Relaxed point defects in Ag2GeTeS2 (Imm2)

Each is one defect in a periodic cell, named by the atoms that it adds and removes. Nearby atoms may have rearranged, and its site needn't be the most stable one. Unless it was free, the lattice is the bulk crystal's, which may come from another functional.

Sb in place of one Te atom (Ag16Ge8S16SbTe7, charge +1), loosely relaxed in r2SCAN:
48
Lattice="8.2689 0 -6.0992 -8.2689 0 -6.0992 0 12.0284 0" pbc="T T T"
Ge -0.008 0.086 -11.728
S 0.02 1.986 -10.594
S -0.089 10.222 -10.592
Sb 0.08 6.489 -10.162
Ag -2.06 2.126 -9.157
Ag 2.022 9.932 -9.23
Ag 2.082 2.004 -9.111
Ag -2.082 9.816 -9.013
Ge 2.158 5.586 -8.869
Ge -2.066 5.974 -8.603
S 1.365 7.655 -8.217
S 6.158 7.993 -7.623
S 2.091 3.941 -7.46
S -2.006 4.052 -7.528
S -6.093 4.184 -7.505
S 6.224 4.183 -7.472
S -6.208 7.954 -7.511
S -2.29 7.859 -7.448
Te -6.191 0.014 -7.292
Te -2.056 0.011 -7.29
Te 6.194 0.035 -7.312
Te 2.076 11.929 -7.284
Ag -4.031 3.794 -6.082
Ag 4.171 3.804 -6.068
Ag -0.185 8.143 -6.13
Ag -0.005 3.823 -6.005
Ag -4.297 8.187 -5.883
Ge -4.122 0.02 -5.591
Ge 4.145 0.006 -5.591
Ag 4.842 8.226 -5.578
Ge 0.013 12.019 -5.601
S 4.123 1.896 -4.459
S 0.036 10.081 -4.538
S -4.11 1.902 -4.447
S 0.03 1.862 -4.43
S -4.122 10.181 -4.41
S 4.113 10.207 -4.363
Te -4.01 5.934 -4.278
Te 0.062 6.03 -4.261
Te 4.156 5.948 -4.243
Ag -1.987 9.986 -3.081
Ag -2.044 2.205 -2.983
Ag 2.081 2.185 -2.962
Ag 1.998 9.894 -2.994
Ge -1.989 6.039 -2.559
Ge 2.105 6.07 -2.551
Ag 0.08 3.623 -0.269
Ag -0.069 8.305 -0.08

Sb in place of one Te atom (Ag32Ge16S32SbTe15, charge -1), relaxed in r2SCAN:
96
Lattice="8.2689 -12.0284 0 -8.2689 -12.0284 0 8.2689 0 -12.1983" pbc="T T T"
Ag 4.144 -15.906 -12.154
Ag 12.385 -15.905 -12.158
Ag 4.119 -8.156 -12.158
Ag 12.418 -8.153 -12.158
Ag 8.268 -8.149 -12.177
Ag 8.265 -3.885 -12.176
Ag 8.271 -20.162 -12.085
Ag 8.258 -15.925 -12.088
Ge 0 -12.059 -11.676
Ge 4.135 -12.029 -11.69
Ge 8.268 -12.001 -11.677
Ge 12.403 -12.029 -11.69
S 8.269 -22.195 -10.559
S 4.148 -13.924 -10.563
S 8.268 -13.894 -10.56
S 12.388 -13.924 -10.564
S 4.12 -10.134 -10.563
S 8.268 -10.099 -10.561
S 12.417 -10.134 -10.564
S 8.268 -1.933 -10.562
Sb 8.268 -18.041 -10.432
Te 4.151 -18.045 -10.314
Te 4.12 -6.017 -10.316
Te 8.267 -6.016 -10.324
Ag 6.22 -21.849 -9.108
Ag 2.078 -14.192 -9.123
Ag 6.219 -14.242 -9.106
Ag 10.318 -14.238 -9.108
Ag 6.192 -9.868 -9.121
Ag 10.349 -9.864 -9.124
Ag 2.053 -9.818 -9.105
Ag 6.188 -2.165 -9.125
Ge 2.082 -18.044 -8.658
Ge 6.307 -18.045 -8.687
Ge 1.962 -6.014 -8.688
Ge 6.186 -6.015 -8.656
S 6.17 -19.918 -7.491
S 2.065 -16.153 -7.514
S 6.172 -16.173 -7.49
S 10.365 -16.169 -7.491
S 2.094 -7.887 -7.49
S 6.203 -7.907 -7.513
S 10.333 -7.905 -7.513
S 6.203 -4.124 -7.513
Te -2.071 -12.022 -7.298
Te 2.07 -12.022 -7.298
Te 6.199 -12.039 -7.298
Te 10.338 -12.037 -7.298
Ag 4.12 -20.191 -6.053
Ag 0 -15.888 -6.067
Ag 4.12 -15.896 -6.054
Ag 8.271 -15.884 -6.123
Ag -0.002 -8.174 -6.122
Ag 4.147 -8.166 -6.055
Ag 8.268 -8.171 -6.065
Ag 4.148 -3.868 -6.052
Ge -4.135 -12.03 -5.602
Ge 0 -12.026 -5.608
Ge 4.134 -12.03 -5.601
Ge 8.269 -12.034 -5.607
S 4.133 -22.172 -4.464
S 0.001 -13.917 -4.473
S 4.132 -13.916 -4.463
S 8.268 -13.929 -4.48
S -0.002 -10.132 -4.481
S 4.134 -10.144 -4.463
S 8.268 -10.143 -4.472
S 4.134 -1.888 -4.464
Te -0.001 -18.043 -4.239
Te 4.125 -18.044 -4.228
Te -0.001 -6.015 -4.249
Te 4.142 -6.016 -4.228
Ag 2.066 -21.903 -3.029
Ag -2.064 -14.184 -3.03
Ag 2.065 -14.189 -3.025
Ag 6.206 -14.189 -3.027
Ag -2.063 -9.869 -3.028
Ag 2.063 -9.87 -3.028
Ag 6.203 -9.872 -3.028
Ag 2.063 -2.161 -3.027
Ge -2.065 -6.015 -2.551
Ge 2.064 -6.015 -2.551
Ge -2.062 -18.044 -2.535
Ge 2.059 -18.045 -2.534
S 2.052 -19.949 -1.423
S -2.061 -16.138 -1.424
S 2.048 -16.142 -1.419
S 6.19 -16.15 -1.42
S -2.076 -7.908 -1.42
S 2.073 -7.909 -1.421
S 6.215 -7.919 -1.421
S 2.071 -4.121 -1.42
Te -6.205 -12.04 -1.184
Te -2.065 -12.019 -1.185
Te 2.063 -12.019 -1.185
Te 6.205 -12.04 -1.184

Sb in place of one Te atom (Ag32Ge16S32SbTe15, atomic moments summing to 0.6 μB), relaxed in r2SCAN:
96
Lattice="8.2689 -12.0284 0 -8.2689 -12.0284 0 8.2689 0 -12.1983" pbc="T T T"
Ag 8.267 -20.2 -12.194
Ag 4.122 -15.896 -12.172
Ag 8.271 -15.885 -12.195
Ag 12.416 -15.895 -12.169
Ag 4.146 -8.16 -12.172
Ag 8.268 -8.177 -12.164
Ag 12.39 -8.162 -12.17
Ag 8.269 -3.853 -12.165
Ge 0.001 -12.012 -11.715
Ge 4.135 -12.028 -11.713
Ge 8.27 -12.045 -11.716
Ge 12.404 -12.029 -11.712
S 8.272 -22.137 -10.574
S 4.133 -13.919 -10.585
S 8.266 -13.948 -10.575
S 12.401 -13.918 -10.583
S 8.269 -10.159 -10.574
S 4.136 -10.138 -10.585
S 12.405 -10.139 -10.583
S 8.268 -1.87 -10.575
Sb 8.269 -18.043 -10.469
Te 8.27 -6.015 -10.354
Te 4.119 -18.042 -10.346
Te 4.151 -6.015 -10.345
Ag 6.194 -21.892 -9.127
Ag 2.069 -14.194 -9.134
Ag 6.186 -14.195 -9.121
Ag 10.343 -14.192 -9.127
Ag 2.086 -9.861 -9.12
Ag 6.2 -9.863 -9.133
Ag 10.34 -9.864 -9.137
Ag 6.198 -2.165 -9.136
Ge 2.073 -18.043 -8.67
Ge 6.259 -18.044 -8.711
Ge 2.01 -6.012 -8.711
Ge 6.197 -6.014 -8.669
S 6.197 -19.925 -7.544
S 2.069 -16.156 -7.53
S 6.201 -16.163 -7.541
S 10.338 -16.159 -7.543
S 2.065 -7.893 -7.54
S 6.199 -7.902 -7.53
S 10.335 -7.903 -7.532
S 6.202 -4.126 -7.531
Te -2.072 -12.033 -7.306
Te 2.073 -12.034 -7.305
Te 6.197 -12.024 -7.305
Te 10.342 -12.023 -7.306
Ag 4.141 -20.2 -6.096
Ag 0.002 -15.877 -6.095
Ag 4.145 -15.884 -6.094
Ag 8.273 -15.885 -6.108
Ag -0.005 -8.171 -6.108
Ag 4.124 -8.174 -6.096
Ag 8.268 -8.18 -6.096
Ag 4.128 -3.856 -6.095
Ge -4.134 -12.028 -5.607
Ge 0.001 -12.025 -5.621
Ge 4.135 -12.029 -5.605
Ge 8.27 -12.032 -5.621
S 4.134 -22.162 -4.481
S 0.001 -13.916 -4.486
S 4.135 -13.922 -4.478
S 8.269 -13.922 -4.493
S -0.001 -10.134 -4.493
S 4.133 -10.135 -4.479
S 8.267 -10.141 -4.487
S 4.134 -1.893 -4.481
Te 0.001 -18.043 -4.266
Te 4.143 -18.043 -4.264
Te 0 -6.014 -4.267
Te 4.128 -6.015 -4.264
Ag 2.065 -21.9 -3.04
Ag -2.065 -14.185 -3.04
Ag 2.067 -14.184 -3.037
Ag 6.208 -14.19 -3.041
Ag -2.062 -9.864 -3.042
Ag 2.062 -9.867 -3.041
Ag 6.202 -9.873 -3.038
Ag 2.063 -2.165 -3.043
Ge -2.072 -18.043 -2.58
Ge 2.074 -18.043 -2.58
Ge -2.057 -6.014 -2.564
Ge 2.057 -6.016 -2.564
S 2.078 -19.929 -1.434
S -2.079 -16.156 -1.433
S 2.08 -16.157 -1.432
S 6.208 -16.152 -1.433
S -2.061 -7.904 -1.433
S 2.059 -7.906 -1.432
S 6.188 -7.9 -1.433
S 2.059 -4.126 -1.434
Te -6.204 -12.03 -1.209
Te -2.064 -12.027 -1.209
Te 2.067 -12.028 -1.207
Te 6.205 -12.029 -1.207

P in place of one S atom (Ag16Ge8PS15Te8, atomic moments summing to 0.7 μB), relaxed in r2SCAN:
48
Lattice="8.2689 0 -6.0992 -8.2689 0 -6.0992 0 12.0284 0" pbc="T T T"
Ge 0.013 0.016 -11.646
P 0.016 1.999 -10.557
S 0.006 10.075 -10.616
Te -0.001 6.007 -10.371
Ag -1.977 2.189 -9.163
Ag 2.009 2.173 -9.156
Ag -2.017 9.885 -9.11
Ag 2.036 9.894 -9.116
Ge -2.062 6.025 -8.671
Ge 2.06 6.028 -8.672
S 6.204 4.115 -7.552
S -6.197 7.9 -7.562
S 6.202 7.904 -7.558
S -6.223 4.115 -7.549
S -2.089 4.129 -7.524
S 2.073 4.128 -7.529
S -2.07 7.909 -7.528
S 2.081 7.914 -7.531
Te -2.074 0.011 -7.305
Te 2.101 0.01 -7.297
Te -6.207 12.005 -7.313
Te 6.224 12.003 -7.304
Ag -4.156 3.817 -6.093
Ag -0.007 3.844 -6.101
Ag 4.137 3.815 -6.092
Ag -4.148 8.161 -6.084
Ag 0.006 8.165 -6.088
Ag 4.149 8.167 -6.08
Ge 0.016 0.003 -5.614
Ge -4.16 12 -5.619
Ge 4.18 11.997 -5.616
S -4.169 1.88 -4.477
S 0.012 1.898 -4.477
S 4.197 1.878 -4.477
S -4.153 10.112 -4.478
S 0.006 10.129 -4.496
S 4.167 10.113 -4.47
Te -4.148 5.998 -4.277
Te -0.005 6.008 -4.284
Te 4.146 5.999 -4.276
Ag -2.07 9.875 -3.05
Ag -2.078 2.124 -3.025
Ag 2.102 2.133 -3.032
Ag 2.083 9.876 -3.049
Ge -2.075 6.011 -2.588
Ge 2.066 6.008 -2.591
Ag -0.012 3.708 -0.03
Ag 0.002 8.135 -0.02

P in place of one S atom (Ag32Ge16PS31Te16, charge -1), relaxed in r2SCAN:
96
Lattice="8.2689 -12.0284 0 -8.2689 -12.0284 0 8.2689 0 -12.1983" pbc="T T T"
Ag 8.27 -20.354 -12.178
Ag 4.137 -15.886 -12.174
Ag 8.27 -15.892 -12.186
Ag 12.404 -15.887 -12.175
Ag 4.113 -8.204 -12.195
Ag 8.27 -8.181 -12.195
Ag 12.426 -8.204 -12.195
Ge 4.13 -12.037 -11.727
Ge 8.27 -12.033 -11.718
Ge 12.409 -12.038 -11.727
Ge 0 -11.957 -11.564
S 4.13 -13.925 -10.578
S 8.269 -13.924 -10.582
S 12.407 -13.926 -10.579
S 4.176 -10.152 -10.583
S 12.361 -10.152 -10.584
S 8.268 -10.14 -10.586
S 8.269 -1.944 -10.607
P 8.271 -22.057 -10.479
Te 4.136 -18.059 -10.356
Te 4.134 -6.031 -10.356
Te 8.27 -6.027 -10.36
Te 8.271 -18.049 -10.349
Ag 6.236 -21.907 -9.209
Ag 2.035 -9.877 -9.206
Ag 2.04 -14.169 -9.138
Ag 6.198 -14.183 -9.143
Ag 10.34 -14.182 -9.143
Ag 6.218 -9.887 -9.119
Ag 10.321 -9.886 -9.121
Ag 6.229 -2.143 -9.139
Ge 2.069 -18.051 -8.667
Ge 6.204 -18.046 -8.661
Ge 2.068 -6.018 -8.659
Ge 6.202 -6.023 -8.667
S 6.175 -19.939 -7.535
S 2.072 -16.154 -7.543
S 6.2 -16.147 -7.538
S 10.34 -16.146 -7.537
S 2.094 -7.909 -7.532
S 6.209 -7.914 -7.53
S 10.328 -7.914 -7.53
S 6.198 -4.126 -7.543
Te -2.085 -12 -7.317
Te 2.087 -11.999 -7.316
Te 6.202 -12.041 -7.289
Te 10.336 -12.04 -7.29
Ag 4.124 -20.228 -6.08
Ag 0.002 -15.894 -6.101
Ag 4.132 -15.895 -6.091
Ag 8.271 -15.893 -6.091
Ag -0.001 -8.194 -6.133
Ag 4.148 -8.199 -6.079
Ag 8.27 -8.192 -6.069
Ag 4.141 -3.866 -6.089
Ge 4.128 -12.05 -5.597
Ge -4.126 -12.049 -5.598
Ge 0.001 -12.024 -5.649
Ge 8.27 -12.04 -5.603
S 4.12 -22.181 -4.465
S 0 -13.92 -4.518
S 4.139 -13.949 -4.472
S 8.268 -13.939 -4.476
S 4.149 -10.154 -4.464
S 0 -10.138 -4.501
S 8.268 -10.15 -4.463
S 4.13 -1.918 -4.471
Te 4.135 -18.059 -4.265
Te 0.001 -18.039 -4.259
Te 0.001 -6.044 -4.261
Te 4.136 -6.03 -4.264
Ag 2.067 -21.942 -2.98
Ag -2.053 -14.186 -3.047
Ag 2.055 -14.186 -3.046
Ag 6.203 -14.179 -3.01
Ag -2.065 -9.889 -3.045
Ag 2.066 -9.89 -3.046
Ag 6.203 -9.914 -2.978
Ag 2.066 -2.151 -3.01
Ge -2.068 -18.045 -2.567
Ge 2.07 -18.046 -2.567
Ge -2.069 -6.036 -2.569
Ge 2.071 -6.037 -2.569
S 2.045 -19.93 -1.431
S 6.193 -16.176 -1.436
S -2.069 -16.149 -1.438
S 2.069 -16.149 -1.438
S -2.075 -7.926 -1.434
S 2.075 -7.928 -1.435
S 6.223 -7.9 -1.43
S 2.076 -4.148 -1.436
Te -6.221 -12.055 -1.162
Te 6.22 -12.058 -1.163
Te -2.059 -12.04 -1.204
Te 2.06 -12.04 -1.205
Ag 0.002 -3.872 -0.02

P in place of one S atom (Ag32Ge16PS31Te16, charge +1), relaxed in r2SCAN:
96
Lattice="8.2689 -12.0284 0 -8.2689 -12.0284 0 8.2689 0 -12.1983" pbc="T T T"
Ag 4.14 -15.871 -12.182
Ag 8.269 -15.885 -12.175
Ag 12.405 -15.867 -12.178
Ge 0.018 -12.05 -11.654
Ge 4.108 -12.052 -11.728
Ge 12.454 -12.05 -11.726
Ge 8.277 -12.033 -11.699
P 8.278 -22.087 -10.562
S 4.131 -13.925 -10.566
S 8.278 -13.927 -10.569
S 12.428 -13.923 -10.562
S 4.055 -10.143 -10.582
S 8.283 -10.137 -10.568
S 12.512 -10.142 -10.579
S 8.28 -1.963 -10.585
Te 4.142 -18.057 -10.357
Te 8.27 -18.072 -10.356
Te 4.138 -6.031 -10.355
Te 8.274 -6.037 -10.346
Ag 6.306 -21.83 -9.167
Ag 6.178 -9.867 -9.176
Ag 10.398 -9.868 -9.18
Ag 1.986 -9.822 -9.176
Ag 2.061 -14.208 -9.125
Ag 6.207 -14.194 -9.136
Ag 10.348 -14.199 -9.135
Ag 6.233 -2.178 -9.126
Ge 2.075 -18.061 -8.661
Ge 6.21 -18.034 -8.669
Ge 2.068 -6.01 -8.672
Ge 6.205 -6.034 -8.66
S 6.206 -19.929 -7.516
S 2.072 -16.17 -7.523
S 6.203 -16.15 -7.521
S 10.342 -16.156 -7.522
S 2.074 -7.909 -7.526
S 6.195 -7.933 -7.535
S 10.353 -7.934 -7.538
S 6.208 -4.141 -7.524
Te -2.065 -12.016 -7.299
Te 2.082 -12.02 -7.3
Te 6.2 -12.024 -7.297
Te 10.354 -12.024 -7.3
Ag 4.137 -20.238 -6.083
Ag 0.006 -15.862 -6.084
Ag 4.134 -15.883 -6.082
Ag 8.276 -15.87 -6.089
Ag 0.012 -8.192 -6.094
Ag 4.136 -8.21 -6.084
Ag 8.277 -8.21 -6.102
Ag 4.147 -3.847 -6.091
Ge -4.127 -12.044 -5.601
Ge 0.009 -12.031 -5.622
Ge 4.143 -12.044 -5.599
Ge 8.278 -12.028 -5.619
S 4.13 -22.178 -4.464
S 0.009 -13.914 -4.47
S 4.142 -13.936 -4.462
S 8.276 -13.922 -4.483
S 0.005 -10.137 -4.485
S 4.148 -10.147 -4.463
S 8.275 -10.143 -4.47
S 4.141 -1.907 -4.465
Te 4.131 -18.06 -4.252
Te 0.002 -18.045 -4.267
Te 4.14 -6.029 -4.256
Te 0.002 -6.022 -4.249
Ag 2.075 -21.891 -3.018
Ag -2.057 -14.192 -3.04
Ag 2.07 -14.193 -3.035
Ag 6.215 -14.221 -3.043
Ag -2.058 -9.88 -3.048
Ag 2.064 -9.881 -3.045
Ag 6.204 -9.864 -3.019
Ag 2.069 -2.19 -3.046
Ge -2.057 -18.029 -2.573
Ge 2.057 -18.031 -2.568
Ge -2.071 -6.032 -2.562
Ge 2.075 -6.031 -2.565
S 2.039 -19.925 -1.419
S 6.195 -16.171 -1.427
S -2.063 -16.143 -1.43
S 2.066 -16.144 -1.425
S -2.078 -7.931 -1.431
S 2.078 -7.929 -1.432
S 6.222 -7.894 -1.423
S 2.078 -4.141 -1.43
Te -6.213 -12.054 -1.212
Te 6.243 -12.062 -1.207
Te -2.067 -12.028 -1.183
Te 2.086 -12.026 -1.177
Ag -0.009 -20.435 -0.06
Ag -4.137 -8.213 -0.013
Ag -0.001 -8.186 -0.001
Ag 4.128 -8.213 -0.005
Ag 0.004 -3.88 -0.018

One S vacancy (Ag24Ge12S23Te12), relaxed in HSE06+D3(BJ):
71
Lattice="0 0 12.0885 12.1734 0 12.0885 0 11.8547 -6.0442" pbc="T T T"
S 0 10.261 -4.349
Ag 2.026 9.8 -2.912
S 2.05 7.784 -1.42
Ag 0 8.074 -0.008
Ag 4.083 8.11 0.047
Ag 0 3.487 0.299
Ge 0 0.452 0.803
S 0 10.006 1.578
S 3.989 10.058 1.632
Te 0 5.879 1.743
Te 4.055 5.946 1.825
Ag 1.434 2.108 2.516
Ag 6.087 9.793 2.993
Ag 1.971 9.723 3.149
Ge 1.999 5.866 3.458
Ge 6.087 5.946 3.492
S 1.92 3.886 4.397
S 6.087 4.081 4.622
S 6.087 7.828 4.597
S 1.985 7.693 4.656
Te 2.007 0.159 4.823
Ag 3.921 3.761 5.889
Ag 0 3.865 6.11
Ag 4.064 7.941 6.095
Ag 8.109 7.941 6.095
Ag 0 8.336 6.158
Ge 0 0.038 6.512
Ge 4.038 0.054 6.513
Ge 3.999 11.831 6.532
Ge 8.175 11.831 6.532
S 4.071 1.93 7.62
S 8.103 1.93 7.62
S 4.02 9.941 7.627
S 8.154 9.941 7.627
S 0 1.884 7.679
Te 4.041 5.801 7.913
Te 8.133 5.801 7.913
Te 0 6.014 7.872
Ag 6.087 9.727 9.027
Ag 2.075 2.059 9.13
Ag 6.087 2.122 9.113
Ag 10.098 2.059 9.13
Ag 10.148 9.8 9.177
Ge 2.005 5.889 9.584
Ge 6.087 5.874 9.579
Ge 10.168 5.889 9.584
S 6.087 7.784 10.64
S 1.952 4.02 10.732
S 10.221 4.02 10.732
S 10.123 7.784 10.668
S 6.087 4.031 10.756
Te 6.087 11.839 10.904
Te 1.909 0.032 11.012
Te 6.087 0.027 10.963
Te 10.264 0.032 11.012
Ag 8.091 8.11 12.135
Ag 4.02 3.743 12.184
Ag 8.154 3.743 12.184
S 8.184 10.058 13.72
S 3.886 1.796 13.809
S 8.288 1.796 13.809
Te 8.118 5.946 13.913
Ag 10.74 2.108 14.604
Ag 6.087 2.129 15.073
Ag 10.203 9.723 15.237
Ge 10.174 5.866 15.547
S 10.253 3.886 16.485
S 10.188 7.693 16.745
Te 10.166 0.159 16.912
Ag 8.252 3.761 17.978
Ge 8.135 0.054 18.601

One interstitial H atom (Ag16Ge8HS16Te8, charge +1), loosely relaxed in r2SCAN:
49
Lattice="8.2689 0 -6.0992 -8.2689 0 -6.0992 0 12.0284 0" pbc="T T T"
Ag 0.01 8.138 -12.173
Ge 0.047 11.923 -11.857
S 0.237 1.929 -10.757
S 0.057 10.14 -10.597
Te 0.009 6.032 -10.339
H -0.962 1.849 -10.102
Ag -2.031 9.874 -9.215
Ag 2.102 9.869 -9.1
Ag 2.206 2.174 -9.01
Ge 2.085 6.056 -8.658
Ag -2.786 2.247 -8.585
Ge -2.06 6.077 -8.646
S -6.17 4.142 -7.556
S 6.198 4.146 -7.564
S -2.034 7.987 -7.55
S 2.059 4.163 -7.523
S -6.175 7.937 -7.514
S 2.073 7.932 -7.508
S 6.216 7.935 -7.527
Te -6.132 0.028 -7.351
Te 6.214 0.008 -7.355
S -2.017 4.248 -7.41
Te -2.036 11.976 -7.289
Te 2.093 12.027 -7.298
Ag 4.14 3.976 -6.123
Ag -4.089 8.17 -6.089
Ag 0.003 8.211 -6.067
Ag 4.151 8.179 -6.077
Ag -4.15 3.883 -6.048
Ag 0.075 3.885 -5.996
Ge 0.042 0.042 -5.578
Ge 4.172 0.005 -5.615
Ge -4.103 12.009 -5.582
S 4.229 1.967 -4.575
S -4.107 1.9 -4.49
S -4.128 10.117 -4.471
S 0.024 10.166 -4.475
S 4.149 10.154 -4.481
S 0.058 1.923 -4.441
Te -4.128 6.043 -4.261
Te 4.159 6.045 -4.25
Te 0.024 6.072 -4.255
Ag 2.193 2.198 -3.076
Ag -2.047 9.858 -3.056
Ag -2.037 2.183 -3.046
Ag 2.08 9.867 -3.031
Ge -2.053 6.054 -2.577
Ge 2.088 6.058 -2.563
Ag -0.001 4.039 -0.068

One interstitial H atom (Ag16Ge8HS16Te8, charge -1), loosely relaxed in r2SCAN:
49
Lattice="8.2689 0 -6.0992 -8.2689 0 -6.0992 0 12.0284 0" pbc="T T T"
Ag -0.005 3.9 -12.09
Ge 0.049 0.048 -11.816
S -0.042 10.167 -10.679
S 0.04 1.891 -10.598
Te 0.034 6.104 -10.383
Ag -2.063 2.191 -9.213
Ag 2.185 2.178 -9.212
H 4.091 8.324 -9.167
Ag -2.08 9.995 -9.133
Ag 1.802 9.91 -9.01
Ge -2.076 6.072 -8.735
Ge 2.047 5.967 -8.633
S -1.999 4.171 -7.618
S -6.099 7.971 -7.607
S -2.199 7.963 -7.607
S 1.988 4.062 -7.519
S 6.244 4.064 -7.52
S 6.256 7.829 -7.46
Te -6.168 0.102 -7.369
Te -2.152 0.099 -7.361
S 1.987 7.82 -7.439
Te 2.039 0.063 -7.349
Te 6.182 0.055 -7.343
Ag -4.151 3.725 -6.486
Ag 4.12 3.818 -6.179
Ag -8.129 8.229 -6.166
Ag -0.176 8.232 -6.165
Ag 4.129 8.163 -6.11
Ag -0.035 3.91 -5.989
Ag -4.154 7.888 -5.942
Ge -0.087 0.054 -5.714
Ge 4.107 12.024 -5.666
Ge -4.162 11.878 -5.405
S -4.151 2.009 -4.678
S 0.004 10.17 -4.583
S -0.079 1.897 -4.497
S 4.113 1.892 -4.523
S 4.11 10.136 -4.534
Te 4.121 5.976 -4.326
Te -0.064 6.109 -4.282
Te -4.153 5.65 -4.199
S -4.16 9.371 -3.888
Ag -2.222 2.167 -3.104
Ag 2.019 2.203 -3.107
Ag 2.034 10.002 -3.032
Ag -1.861 9.921 -2.94
Ge 2.049 6.08 -2.635
Ge -2.081 5.966 -2.537
S 1.962 4.18 -1.514

One interstitial H atom (Ag16Ge8HS16Te8, atomic moments summing to 0.7 μB), loosely relaxed in r2SCAN:
49
Lattice="8.2689 0 -6.0992 -8.2689 0 -6.0992 0 12.0284 0" pbc="T T T"
Ag 0.007 8.184 -12.157
Ge -0.043 11.866 -11.805
S 0.283 1.979 -10.661
S 0.103 10.053 -10.477
Te 0.016 6.031 -10.325
H -0.914 1.949 -10.003
Ag -2.028 9.865 -9.183
Ag 2.206 2.165 -8.983
Ag 2.163 9.876 -9.044
Ag -2.787 2.221 -8.617
Ge 2.089 6.049 -8.635
Ge -2.049 6.06 -8.634
S 6.234 4.146 -7.582
S -6.193 4.153 -7.57
Te 6.002 0.008 -7.521
S 2.079 4.166 -7.49
S -6.205 7.946 -7.541
S 2.116 7.913 -7.468
S 6.241 7.945 -7.55
S -2.059 7.957 -7.518
Te -6.107 0.053 -7.358
S -2.02 4.218 -7.412
Te 2.057 0.002 -7.277
Te -2.019 11.976 -7.287
Ag -4.171 3.885 -6.073
Ag 4.187 3.975 -6.139
Ag -4.145 8.162 -6.099
Ag 0.012 8.237 -6.098
Ag 4.21 8.192 -6.058
Ag 0.072 3.866 -5.989
Ge 4.177 0.002 -5.675
Ge 0.033 0.039 -5.578
Ge -4.132 12.018 -5.642
S 4.24 1.961 -4.609
S -4.138 1.905 -4.531
S -4.154 10.121 -4.526
S 0.031 10.162 -4.471
S 4.171 10.171 -4.489
S 0.069 1.915 -4.426
Te -4.133 6.038 -4.252
Te 0.024 6.082 -4.281
Te 4.173 6.038 -4.244
Ag -2.065 2.222 -3.104
Ag 2.237 2.197 -3.072
Ag -2.075 9.837 -3.112
Ag 2.107 9.915 -3.021
Ge -2.037 6.057 -2.583
Ge 2.079 6.063 -2.576
Ag 0.003 3.972 -0.031

Ga in place of one Ge atom (Ag16GaGe7S16Te8, charge +1), loosely relaxed in r2SCAN:
48
Lattice="8.2689 0 -6.0992 -8.2689 0 -6.0992 0 12.0284 0" pbc="T T T"
Ga -0.346 11.663 -11.687
S 0.749 1.634 -11.313
S 0.014 9.896 -10.5
Te -0.009 5.92 -10.326
Ag 2.256 2.146 -9.192
Ag -2.076 9.788 -9.149
Ag 2.072 9.839 -9.015
Ag -2.773 2.212 -8.646
Ge -2.072 6.015 -8.631
Ge 2.056 6.003 -8.645
S 2.028 4.061 -7.587
S -6.232 7.988 -7.57
S -6.126 4.207 -7.545
S 6.193 4.164 -7.486
S -2.064 7.902 -7.495
S 2.06 7.861 -7.459
S 6.177 7.918 -7.518
S -2.036 4.18 -7.411
Te 1.993 0.024 -7.323
Te -2.091 11.959 -7.308
Te 6.058 11.955 -7.349
Te -6.32 0.373 -7.04
Ag 4.068 3.971 -6.15
Ag 8.24 8.014 -6.093
Ag -4.171 8.17 -6.13
Ag -4.125 3.867 -5.98
Ag 0.073 3.867 -6.018
Ag -0.009 8.208 -6.025
Ag 4.134 8.218 -6.014
Ge 4.057 0.022 -5.638
Ge -0.024 0.05 -5.591
Ge -4.064 0.004 -5.528
S 4.187 1.974 -4.592
S -4.229 10.101 -4.501
S -0.122 10.19 -4.455
S -3.909 1.895 -4.417
S 0.059 1.921 -4.439
S 4.115 10.21 -4.425
Te -0.007 6.034 -4.256
Te 4.161 6.036 -4.267
Te -4.156 6.058 -4.243
Ag 1.989 9.619 -3.348
Ag 2.204 2.261 -3.081
Ag -2.198 9.8 -3.056
Ag -1.878 2.174 -2.861
Ge -2.077 6.037 -2.56
Ge 2.082 6.086 -2.597
Ag 0.042 3.94 -0.07
